Relaxed point defects in Ga2O3 (C2/m)

Each is one defect in a periodic cell, named by the atoms that it adds and removes. Nearby atoms may have rearranged, and its site needn't be the most stable one. Unless it was free, the lattice is the bulk crystal's, which may come from another functional.

Ga in place of one O atom (Ga33O47, charge -2, atomic moments summing to 0.8 μB), loosely relaxed in r2SCAN:
80
Lattice="7.5161 1.5195 -5.6375 -6.1277 7.5977 -0.0025 4.7393 7.5977 5.6425" pbc="T T T"
O 3.281 6.029 -4.964
Ga 6.166 1.551 -4.5
Ga 6.061 4.661 -4.485
O 7.04 3.128 -4.202
O 1.015 7.605 -4.239
Ga 2.895 4.518 -3.835
Ga 2.844 10.714 -3.838
Ga 2.889 7.533 -3.671
O 4.812 1.51 -3.232
O 4.764 4.549 -3.143
O 4.83 7.503 -2.929
O 4.923 10.724 -2.932
O 2.742 2.989 -2.479
O 2.707 12.181 -2.48
O 2.69 6.021 -2.411
O 2.709 9.074 -2.293
Ga -1.513 7.573 -1.863
Ga 4.634 3.044 -1.805
Ga 4.604 6.065 -1.673
Ga 4.579 9.132 -1.689
Ga 4.643 12.177 -1.746
O 0.426 4.477 -1.523
O 0.4 7.579 -1.514
O 0.405 10.632 -1.462
O 6.527 6.036 -1.406
O 6.501 9.138 -1.382
O 6.555 12.239 -1.365
Ga 1.407 2.964 -1.16
Ga 7.468 7.596 -1.229
Ga 7.478 10.676 -1.158
Ga 1.407 12.13 -1.16
Ga 1.311 6.031 -1.139
Ga 1.335 9.092 -1.084
O -1.652 6.008 -0.764
O -1.744 9.13 -0.693
O 4.253 4.529 -0.593
O 10.382 9.107 -0.615
O 4.224 13.673 -0.619
O 4.225 7.591 -0.515
O 4.216 10.673 -0.538
Ga -3.55 7.635 0.507
O 8.03 7.581 0.504
O 1.828 3.178 0.596
O 1.872 6.102 0.596
O 8.01 10.632 0.604
O 1.846 12.115 0.612
O 1.854 9.139 0.66
Ga -1.582 6.236 1.121
Ga 4.772 13.674 1.124
Ga 4.698 4.518 1.19
Ga 4.741 7.58 1.215
Ga -1.481 9.015 1.187
Ga 4.725 10.622 1.202
O -0.495 4.679 1.434
O 5.73 6.043 1.41
O 5.747 9.108 1.427
O -0.452 10.583 1.448
O 5.739 12.141 1.443
O -0.326 7.594 1.499
Ga 7.681 9.085 1.689
Ga 1.534 13.672 1.684
Ga 1.429 4.617 1.756
Ga 1.522 7.606 1.768
Ga 1.445 10.636 1.803
O 3.415 13.648 2.366
O 3.345 4.567 2.457
O 3.369 7.6 2.474
O 3.359 10.63 2.459
O 1.369 15.178 2.948
O 1.327 6.078 3.163
O 1.324 9.135 3.208
O 1.331 12.169 3.162
Ga 3.258 12.11 3.794
Ga 3.182 6.064 3.858
Ga 3.181 9.121 3.891
O 5.074 9.12 4.058
O -1.061 13.634 4.055
Ga -0.019 15.165 4.281
Ga 0.056 12.239 4.54
O 2.835 10.648 5.018
